Relaxed structures: I41/amd YSi2(001) on C2/m BiSe2(100)

10 cells of YSi2(001) on 3 of BiSe2(100), with [130] along [001]; the film is strained by −0.1% and −2.9% in the plane and +2.2% along its normal. The learned potential PET-MAD placed the film on the substrate, for up to three pairs of terminations. DFT then relaxed up to 6 Å on each side of the interface, with the rest of the substrate held and the rest of the film rigid, and the same atoms of each slab alone.

The interface (48 Bi, 96 Se, 80 Si and 40 Y atoms), relaxed in r2SCAN+rVV10:
264
Lattice="0 12.1382 0 -12.4865 0 0 0 0 56" pbc="T T F"
Se -12.465 0.497 7.549
Se -8.303 0.497 7.549
Se -4.141 0.497 7.549
Bi -10.932 4.266 8.285
Bi -6.77 4.266 8.285
Bi -2.608 4.266 8.285
Se -10.04 6.601 8.756
Se -5.878 6.601 8.756
Se -1.716 6.601 8.756
Bi -10.379 12.075 9.337
Bi -6.217 12.075 9.337
Bi -2.055 12.075 9.337
Se -12.471 9.944 9.507
Se -8.309 9.944 9.507
Se -4.147 9.944 9.507
Se -8.895 4.073 10.158
Se -4.733 4.073 10.158
Se -0.571 4.073 10.158
Se -12.473 1.92 11.147
Se -8.311 1.92 11.147
Se -4.149 1.92 11.147
Se -12.475 8.915 11.657
Se -8.312 8.915 11.657
Se -4.15 8.915 11.657
Bi -10.384 6.903 12.037
Bi -6.222 6.903 12.037
Bi -2.059 6.903 12.037
Se -10.443 11.706 12.738
Se -6.281 11.706 12.738
Se -2.118 11.706 12.738
Bi -10.405 2.245 13.276
Bi -6.243 2.245 13.276
Bi -2.081 2.245 13.276
Se -8.324 5.174 13.427
Se -4.162 5.174 13.427
Se 0 5.174 13.427
Se -10.405 8.134 14.509
Se -6.243 8.134 14.509
Se -2.081 8.134 14.509
Bi -8.324 11.063 14.66
Bi -4.162 11.063 14.66
Bi 0 11.063 14.66
Se -8.324 1.593 15.231
Se -4.162 1.593 15.231
Se 0 1.593 15.231
Bi -8.324 6.488 15.819
Bi -4.162 6.488 15.819
Bi 0 6.488 15.819
Se -10.405 4.425 16.159
Se -6.243 4.425 16.159
Se -2.081 4.425 16.159
Se -10.405 11.265 16.813
Se -6.243 11.265 16.813
Se -2.081 11.265 16.813
Se -10.405 9.092 17.779
Se -6.243 9.092 17.779
Se -2.081 9.092 17.779
Se -10.405 3.793 18.433
Se -6.243 3.793 18.433
Se -2.081 3.793 18.433
Bi -8.324 1.731 18.773
Bi -4.162 1.731 18.773
Bi 0 1.731 18.773
Se -8.324 6.626 19.361
Se -4.162 6.626 19.361
Se 0 6.626 19.361
Bi -8.324 9.294 19.932
Bi -4.162 9.294 19.932
Bi 0 9.294 19.932
Se -10.405 0.084 20.083
Se -6.243 0.084 20.083
Se -2.081 0.084 20.083
Se -8.324 3.045 21.164
Se -4.162 3.045 21.164
Se 0 3.045 21.164
Bi -10.405 5.973 21.315
Bi -6.243 5.973 21.315
Bi -2.081 5.973 21.315
Se -10.405 8.642 21.886
Se -6.243 8.642 21.886
Se -2.081 8.642 21.886
Bi -10.405 1.398 22.475
Bi -6.243 1.398 22.475
Bi -2.081 1.398 22.475
Se -8.324 11.474 22.814
Se -4.162 11.474 22.814
Se 0 11.474 22.814
Se -8.324 6.176 23.468
Se -4.162 6.176 23.468
Se 0 6.176 23.468
Se -8.324 4.003 24.434
Se -4.162 4.003 24.434
Se 0 4.003 24.434
Se -8.324 10.842 25.088
Se -4.162 10.842 25.088
Se 0 10.842 25.088
Bi -10.405 8.78 25.428
Bi -6.243 8.78 25.428
Bi -2.081 8.78 25.428
Se -10.405 1.536 26.016
Se -6.243 1.536 26.016
Se -2.081 1.536 26.016
Bi -10.405 4.205 26.587
Bi -6.243 4.205 26.587
Bi -2.081 4.205 26.587
Se -8.324 7.133 26.738
Se -4.162 7.133 26.738
Se 0 7.133 26.738
Se -10.405 10.094 27.82
Se -6.243 10.094 27.82
Se -2.081 10.094 27.82
Bi -8.324 0.884 27.971
Bi -4.162 0.884 27.971
Bi 0 0.884 27.971
Se -12.44 3.555 28.529
Se -4.116 3.568 28.534
Se -8.307 3.528 28.563
Bi -12.42 8.559 29.014
Bi -4.285 8.318 29.136
Bi -8.21 8.24 29.155
Se -6.291 6.268 29.431
Se -10.479 6.358 29.608
Se -2.019 6.495 29.799
Se -10.327 0.999 30.133
Se -6.25 1.145 30.115
Se -2.145 1.249 30.143
Se -1.573 11.26 31.087
Se -5.625 11.273 31.217
Se -10.134 11.105 31.382
Se -1.26 7.447 31.857
Se -5.103 7.094 32.147
Bi -11.213 5.856 32.172
Bi -7.354 4.781 32.337
Bi -3.072 5.09 32.413
Se -8.825 7.274 32.515
Bi -12.15 0.425 32.555
Bi -3.839 0.506 32.919
Se -9.755 3.349 32.931
Se -4.966 3.125 33.099
Bi -7.784 0.332 33.608
Se -0.949 3.48 33.627
Si -4.463 7.936 34.143
Se -3.168 9.811 34.21
Se -12.162 8.886 34.372
Se -6.633 8.899 34.628
Si -8.296 7.234 34.777
Si -0.845 11.739 34.913
Si -1.731 1.832 35.125
Si -7.145 4.978 35.148
Si -3.304 6.038 35.071
Si -5.664 0.689 35.159
Si -10.48 3.485 35.308
Si -11.677 6.846 35.323
Si -9.53 11.813 35.479
Y -4.496 3.41 35.958
Y -0.587 4.577 36.301
Y -1.844 8.268 36.37
Y -8.148 2.236 36.502
Y -3.281 11.802 36.497
Y -11.753 1.107 36.736
Y -10.599 9.449 36.659
Y -5.685 7.049 36.757
Y -6.94 10.711 36.786
Y -9.4 5.839 36.883
Si -0.655 10.781 37.324
Si -3.151 5.739 37.392
Si -5.648 1.085 37.502
Si -1.948 2.255 37.466
Si -6.821 4.562 37.532
Si -11.948 7.045 37.696
Si -4.36 9.441 37.744
Si -10.611 3.451 37.751
Si -8.155 8.271 37.761
Si -9.346 11.954 37.817
Si -3.797 1.668 38.798
Si -1.39 6.38 38.836
Si -0.083 2.877 38.926
Si -4.948 5.136 38.854
Si -2.394 10.091 38.864
Si -11.344 11.278 38.911
Si -7.412 0.488 38.961
Si -8.657 3.978 38.98
Si -10.048 7.682 39.013
Si -6.258 8.88 39.015
Y -1.276 0.385 40.074
Y -2.519 4.021 40.131
Y -4.971 11.338 40.138
Y -10.02 1.616 40.2
Y -6.211 2.824 40.217
Y -11.258 5.241 40.188
Y -7.473 6.427 40.197
Y -3.74 7.631 40.175
Y -0.028 8.881 40.182
Y -8.742 10.117 40.215
Si -7.493 0.382 41.35
Si -3.747 1.596 41.35
Si -0.001 2.81 41.35
Si -8.742 4.024 41.35
Si -4.996 5.238 41.35
Si -1.25 6.452 41.35
Si -9.99 7.665 41.35
Si -6.244 8.879 41.35
Si -2.498 10.093 41.35
Si -11.239 11.307 41.35
Si -11.857 0.993 42.685
Si -8.111 2.207 42.685
Si -4.365 3.421 42.685
Si -0.619 4.634 42.685
Si -9.36 5.848 42.685
Si -5.614 7.062 42.685
Si -1.868 8.276 42.685
Si -10.608 9.49 42.685
Si -6.862 10.703 42.685
Si -3.116 11.917 42.685
Y -5.614 0.993 43.804
Y -1.869 2.207 43.804
Y -10.609 3.421 43.804
Y -6.863 4.635 43.804
Y -3.117 5.848 43.804
Y -11.858 7.062 43.804
Y -8.112 8.276 43.804
Y -4.366 9.49 43.804
Y -0.62 10.704 43.804
Y -9.36 11.918 43.804
Si -11.859 0.992 45.017
Si -8.113 2.206 45.017
Si -4.367 3.42 45.017
Si -0.621 4.633 45.017
Si -9.362 5.847 45.017
Si -5.616 7.061 45.017
Si -1.87 8.275 45.017
Si -10.61 9.489 45.017
Si -6.864 10.703 45.017
Si -3.118 11.916 45.017
Si -1.247 0.385 46.279
Si -9.987 1.599 46.279
Si -6.241 2.812 46.279
Si -2.495 4.026 46.279
Si -11.236 5.24 46.279
Si -7.49 6.454 46.279
Si -3.744 7.668 46.279
Si -12.485 8.881 46.279
Si -8.739 10.095 46.279
Si -4.993 11.309 46.279
Y -7.489 0.381 47.473
Y -3.743 1.595 47.473
Y -12.483 2.809 47.473
Y -8.738 4.023 47.473
Y -4.992 5.237 47.473
Y -1.246 6.45 47.473
Y -9.986 7.664 47.473
Y -6.24 8.878 47.473
Y -2.494 10.092 47.473
Y -11.235 11.306 47.473
Si -1.249 0.379 48.577
Si -9.989 1.593 48.577
Si -6.243 2.807 48.577
Si -2.497 4.021 48.577
Si -11.238 5.235 48.577
Si -7.492 6.449 48.577
Si -3.746 7.662 48.577
Si 0 8.876 48.577
Si -8.741 10.09 48.577
Si -4.995 11.304 48.577

The strained slab of I41/amd YSi2(001) alone (80 Si and 40 Y atoms), relaxed in r2SCAN+rVV10:
120
Lattice="0 12.1382 0 -12.4865 0 0 0 0 26.88" pbc="T T F"
Si -5.647 0.968 6.883
Si -1.901 2.181 6.883
Si -10.642 3.395 6.883
Si -6.895 4.609 6.883
Si -3.15 5.823 6.883
Si -11.89 7.037 6.883
Si -8.144 8.251 6.883
Si -4.398 9.465 6.883
Si -0.652 10.678 6.883
Si -9.393 11.892 6.883
Y -11.89 0.968 8.006
Y -8.144 2.182 8.006
Y -4.398 3.396 8.006
Y -0.652 4.61 8.006
Y -9.393 5.824 8.005
Y -5.646 7.038 8.005
Y -1.901 8.251 8.006
Y -10.641 9.465 8.006
Y -6.895 10.679 8.006
Y -3.149 11.893 8.006
Si -5.646 0.969 9.172
Si -1.9 2.183 9.172
Si -10.641 3.397 9.172
Si -6.895 4.611 9.172
Si -3.149 5.825 9.172
Si -11.89 7.039 9.172
Si -8.144 8.252 9.172
Si -4.398 9.466 9.172
Si -0.652 10.68 9.172
Si -9.392 11.894 9.172
Si -7.519 0.361 10.425
Si -3.773 1.575 10.425
Si -0.027 2.789 10.424
Si -8.767 4.003 10.424
Si -5.021 5.216 10.424
Si -1.275 6.43 10.424
Si -10.016 7.644 10.424
Si -6.27 8.857 10.424
Si -2.524 10.071 10.425
Si -11.265 11.285 10.425
Y -1.275 0.362 11.632
Y -10.015 1.576 11.632
Y -6.269 2.789 11.632
Y -2.523 4.003 11.632
Y -11.264 5.217 11.632
Y -7.518 6.431 11.632
Y -3.772 7.644 11.632
Y -0.026 8.858 11.632
Y -8.767 10.072 11.632
Y -5.021 11.286 11.632
Si -7.519 0.362 12.769
Si -3.773 1.576 12.769
Si -0.027 2.789 12.769
Si -8.768 4.003 12.769
Si -5.022 5.217 12.769
Si -1.276 6.431 12.769
Si -10.016 7.645 12.769
Si -6.27 8.858 12.769
Si -2.524 10.072 12.769
Si -11.265 11.286 12.769
Si -11.883 0.972 14.104
Si -8.137 2.186 14.104
Si -4.391 3.4 14.104
Si -0.645 4.614 14.104
Si -9.386 5.827 14.104
Si -5.64 7.041 14.104
Si -1.894 8.255 14.104
Si -10.634 9.469 14.104
Si -6.888 10.683 14.104
Si -3.142 11.896 14.104
Y -5.64 0.972 15.223
Y -1.894 2.186 15.223
Y -10.635 3.4 15.223
Y -6.889 4.614 15.223
Y -3.143 5.828 15.223
Y -11.884 7.042 15.223
Y -8.138 8.255 15.223
Y -4.392 9.469 15.223
Y -0.646 10.683 15.223
Y -9.386 11.897 15.223
Si -11.885 0.971 16.435
Si -8.139 2.185 16.435
Si -4.393 3.399 16.435
Si -0.647 4.613 16.435
Si -9.387 5.827 16.435
Si -5.642 7.04 16.435
Si -1.896 8.254 16.435
Si -10.636 9.468 16.435
Si -6.89 10.682 16.435
Si -3.144 11.896 16.435
Si -1.273 0.364 17.698
Si -10.013 1.578 17.698
Si -6.267 2.792 17.698
Si -2.521 4.005 17.698
Si -11.262 5.219 17.698
Si -7.516 6.433 17.698
Si -3.77 7.647 17.698
Si -0.024 8.861 17.698
Si -8.764 10.075 17.698
Si -5.019 11.288 17.698
Y -7.515 0.361 18.891
Y -3.769 1.574 18.891
Y -0.023 2.788 18.891
Y -8.763 4.002 18.891
Y -5.017 5.216 18.891
Y -1.271 6.43 18.891
Y -10.012 7.644 18.891
Y -6.266 8.857 18.891
Y -2.52 10.071 18.891
Y -11.261 11.285 18.891
Si -1.274 0.359 19.996
Si -10.015 1.573 19.996
Si -6.269 2.786 19.996
Si -2.523 4 19.996
Si -11.264 5.214 19.996
Si -7.518 6.428 19.996
Si -3.772 7.642 19.996
Si -0.026 8.855 19.996
Si -8.766 10.069 19.996
Si -5.021 11.283 19.996
